Relaxed structures: Pnma SrZrO3(010) on Fm-3m GeTe(100)

1 cell of SrZrO3(010) on 2 of GeTe(100), with [100] along [001]; the film is strained by +2.8% and +2.0% in the plane and −1.2% along its normal. The learned potential PET-MAD placed the film on the substrate, for up to three pairs of terminations. DFT then relaxed up to 6 Å on each side of the interface, with the rest of the substrate held and the rest of the film rigid, and the same atoms of each slab alone.

The interface (16 Ge, 30 O, 10 Sr, 16 Te and 10 Zr atoms), relaxed in r2SCAN+rVV10:
82
Lattice="4.2036 4.2036 0 -4.2036 4.2036 0 0 0 56" pbc="T T F"
Te 0.001 4.084 7.023
Te 0.001 8.287 7.023
Ge -2.101 2.269 7.195
Ge 2.103 2.268 7.195
Ge -0.004 0.091 9.857
Ge -0.004 4.295 9.857
Te -2.101 6.205 9.977
Te 2.103 6.205 9.977
Te 0 0 12.999
Ge -2.102 2.102 12.999
Ge 2.102 2.102 12.999
Te 0 4.204 12.999
Ge 0 0 15.972
Te -2.102 2.102 15.972
Te 2.102 2.102 15.972
Ge 0 4.204 15.972
Te 0 0 18.944
Ge -2.102 2.102 18.944
Ge 2.102 2.102 18.944
Te 0 4.204 18.944
Ge 0 0 21.916
Te -2.102 2.102 21.916
Te 2.102 2.102 21.916
Ge 0 4.204 21.916
Ge -2.128 6.136 24.818
Ge 2.165 6.109 24.832
Te 0.025 0.028 24.858
Te 0.017 4.244 24.941
Ge -0.017 4.056 27.732
Te 2.1 2.217 27.837
Te -2.115 2.256 27.818
Ge 3.55 4.354 28.949
O 2.404 4.352 30.51
Zr 1.974 2.191 30.894
Zr -2.196 2.317 30.898
O -0.048 2.409 30.95
O -0.039 6.353 31.109
O -2.233 4.36 31.279
O 1.924 2.721 32.835
Sr 4.036 4.297 32.772
Sr -0.043 4.386 32.788
O 2.145 5.99 32.828
O -1.966 4.356 34.517
O -0.071 6.674 34.619
Zr -2.226 2.225 34.861
Zr 2.013 2.215 34.857
O -0.074 2.053 35.079
O 1.826 4.356 35.23
O -2.406 2.658 36.868
Sr -0.182 4.212 36.868
Sr 3.983 4.249 36.869
O -1.78 6.207 36.868
O -0.078 1.983 38.588
O 1.764 4.352 38.577
Zr -2.178 2.252 38.894
Zr 2.027 2.253 38.894
O -1.915 4.356 39.209
O -0.074 6.723 39.199
Sr 0.068 0.255 40.919
O 1.628 2.498 40.919
Sr 0.028 4.492 40.919
O 2.255 6.049 40.919
O -1.913 4.355 42.63
O -0.073 6.722 42.639
Zr -2.177 2.252 42.945
Zr 2.027 2.253 42.945
O -0.076 1.985 43.25
O 1.765 4.351 43.262
Sr -0.189 4.213 44.931
Sr 3.988 4.241 44.93
O -2.413 2.665 44.955
O -1.769 6.211 44.955
O -0.088 1.916 46.698
O 1.694 4.34 46.698
Zr -2.159 2.294 47.028
Zr 2.069 2.27 47.027
O -1.837 4.354 47.304
O -0.074 6.794 47.303
Sr 0.012 0.447 48.794
Sr 0.221 4.438 48.795
O 1.559 2.417 48.981
O 2.19 5.989 48.982

The strained slab of Pnma SrZrO3(010) alone (30 O, 10 Sr and 10 Zr atoms), relaxed in r2SCAN+rVV10:
50
Lattice="4.2036 4.2036 0 -4.2036 4.2036 0 0 0 32" pbc="T T F"
O 2.038 4.365 6.836
O -0.059 2.259 6.859
Zr -2.112 2.223 7.082
Zr 2.003 2.317 7.081
O -2.153 4.364 7.285
O -0.06 6.474 7.282
Sr -0.01 0.143 8.855
Sr -0.076 4.418 8.855
O -1.887 1.939 9.002
O 1.74 2.56 9.002
O -1.954 4.371 10.705
O -0.054 6.676 10.718
Zr -2.198 2.245 11.047
Zr 2.022 2.229 11.046
O -0.056 2.071 11.354
O 1.85 4.369 11.367
O -2.389 2.674 13.045
Sr -0.164 4.228 13.044
Sr 4.001 4.264 13.045
O -1.762 6.223 13.044
O -0.06 1.999 14.764
O 1.781 4.367 14.753
Zr -2.16 2.268 15.07
Zr 2.044 2.268 15.07
O -1.898 4.371 15.385
O -0.056 6.739 15.376
Sr 0.086 0.271 17.096
O 1.645 2.514 17.096
Sr 0.046 4.507 17.096
O 2.272 6.064 17.096
O -1.895 4.37 18.806
O -0.055 6.738 18.815
Zr -2.16 2.268 19.121
Zr 2.044 2.268 19.122
O -0.059 2 19.427
O 1.782 4.367 19.438
O -2.396 2.681 21.131
Sr -0.172 4.229 21.108
Sr 4.006 4.257 21.106
O -1.752 6.227 21.131
O -0.071 1.931 22.874
O 1.711 4.355 22.874
Zr -2.142 2.309 23.204
Zr 2.086 2.285 23.204
O -1.82 4.37 23.48
O -0.057 6.809 23.479
Sr 0.029 0.463 24.971
Sr 0.239 4.454 24.972
O 1.577 2.432 25.157
O 2.207 6.005 25.159

The interface (16 Ge, 30 O, 10 Sr, 16 Te and 10 Zr atoms), relaxed in r2SCAN+rVV10:
82
Lattice="4.2036 4.2036 0 -4.2036 4.2036 0 0 0 56" pbc="T T F"
Te 0.001 4.084 6.992
Te 0.001 8.287 6.992
Ge -2.101 2.269 7.163
Ge 2.103 2.268 7.163
Ge -0.004 0.091 9.826
Ge -0.004 4.295 9.826
Te -2.101 6.205 9.945
Te 2.103 6.205 9.945
Te 0 0 12.968
Ge -2.102 2.102 12.968
Ge 2.102 2.102 12.968
Te 0 4.204 12.968
Ge 0 0 15.94
Te -2.102 2.102 15.94
Te 2.102 2.102 15.94
Ge 0 4.204 15.94
Te 0 0 18.913
Ge -2.102 2.102 18.913
Ge 2.102 2.102 18.913
Te 0 4.204 18.913
Ge 0 0 21.885
Te -2.102 2.102 21.885
Te 2.102 2.102 21.885
Ge 0 4.204 21.885
Ge -1.949 6.405 24.777
Te 0 8.383 24.844
Ge -1.861 2.076 24.854
Te -0.01 4.21 24.904
Ge 0.106 4.386 27.704
Te 2.043 2.124 27.847
Te 2.044 6.325 27.765
Ge -0.063 0.795 28.956
O -0.129 1.704 30.634
Sr -1.839 3.536 30.785
O 0.179 4.967 30.763
Sr 2.041 3.438 30.876
O 0.28 7.608 32.324
O -2.059 5.713 32.474
Zr 0.049 1.268 32.728
Zr 0.048 5.513 32.653
O 2.168 5.239 32.943
O -0.169 3.352 33.062
O 0.431 0.996 34.727
Sr -2.141 3.244 34.746
Sr 2.014 3.278 34.747
O -0.159 5.911 34.741
O -0.207 3.378 36.43
O 2.155 5.213 36.441
Zr 0.056 1.279 36.747
Zr 0.055 5.482 36.747
O -2.045 5.75 37.052
O 0.318 7.585 37.062
O -0.343 1.524 38.772
Sr -1.942 3.518 38.773
Sr 2.301 3.485 38.773
O 0.284 5.075 38.772
O -2.043 5.749 40.492
O 0.32 7.585 40.483
Zr 0.056 1.279 40.798
Zr 0.055 5.482 40.798
O -0.206 3.378 41.115
O 2.156 5.214 41.104
O 0.453 1.03 42.824
Sr -2.153 3.238 42.824
Sr 2.013 3.275 42.825
O -0.174 5.888 42.824
O -0.207 3.378 44.533
O 2.155 5.213 44.544
Zr 0.029 1.234 44.825
Zr 0.009 5.46 44.827
O -2.047 5.743 45.146
O 0.314 7.582 45.156
O -0.255 1.546 46.867
O 0.305 5.147 46.868
Sr -2.051 3.428 47.022
Sr 2.2 3.376 47.02
O -2.054 5.482 48.598
O 0.062 7.572 48.594
Zr 0.012 1.325 48.791
Zr 0.098 5.439 48.79
O 0.04 3.369 49.02
O 2.149 5.461 49.003

The strained slab of Pnma SrZrO3(010) alone (30 O, 10 Sr and 10 Zr atoms), relaxed in r2SCAN+rVV10:
50
Lattice="4.2036 4.2036 0 -4.2036 4.2036 0 0 0 32" pbc="T T F"
O -0.414 1.452 6.848
O 0.217 5.025 6.848
Sr -1.752 3.473 7.041
Sr 2.239 3.686 7.042
O -2.048 5.837 8.53
O 0.398 7.595 8.527
Zr 0.096 1.305 8.802
Zr 0.071 5.534 8.802
O -0.279 3.376 9.129
O 2.14 5.16 9.129
O 0.449 1.038 10.867
Sr -2.161 3.246 10.901
Sr 2.012 3.278 10.903
O -0.191 5.893 10.867
O -0.214 3.384 12.566
O 2.148 5.219 12.577
Zr 0.049 1.285 12.883
Zr 0.048 5.488 12.883
O -2.051 5.756 13.188
O 0.311 7.591 13.198
O -0.35 1.53 14.909
Sr -1.949 3.524 14.909
Sr 2.294 3.491 14.909
O 0.277 5.081 14.908
O -2.05 5.755 16.628
O 0.313 7.591 16.619
Zr 0.049 1.285 16.934
Zr 0.049 5.488 16.934
O 2.149 5.22 17.24
O -0.213 3.384 17.251
O 0.446 1.036 18.96
Sr -2.159 3.244 18.96
Sr 2.006 3.281 18.961
O -0.18 5.894 18.96
O -0.214 3.384 20.669
O 2.148 5.219 20.68
Zr 0.022 1.24 20.961
Zr 0.002 5.466 20.963
O -2.054 5.749 21.282
O 0.308 7.588 21.292
O -0.261 1.552 23.003
O 0.298 5.152 23.004
Sr -2.058 3.434 23.158
Sr 2.193 3.382 23.156
O -2.06 5.489 24.734
O 0.055 7.578 24.73
Zr 0.006 1.331 24.928
Zr 0.091 5.446 24.926
O 2.143 5.467 25.139
O 0.034 3.375 25.156
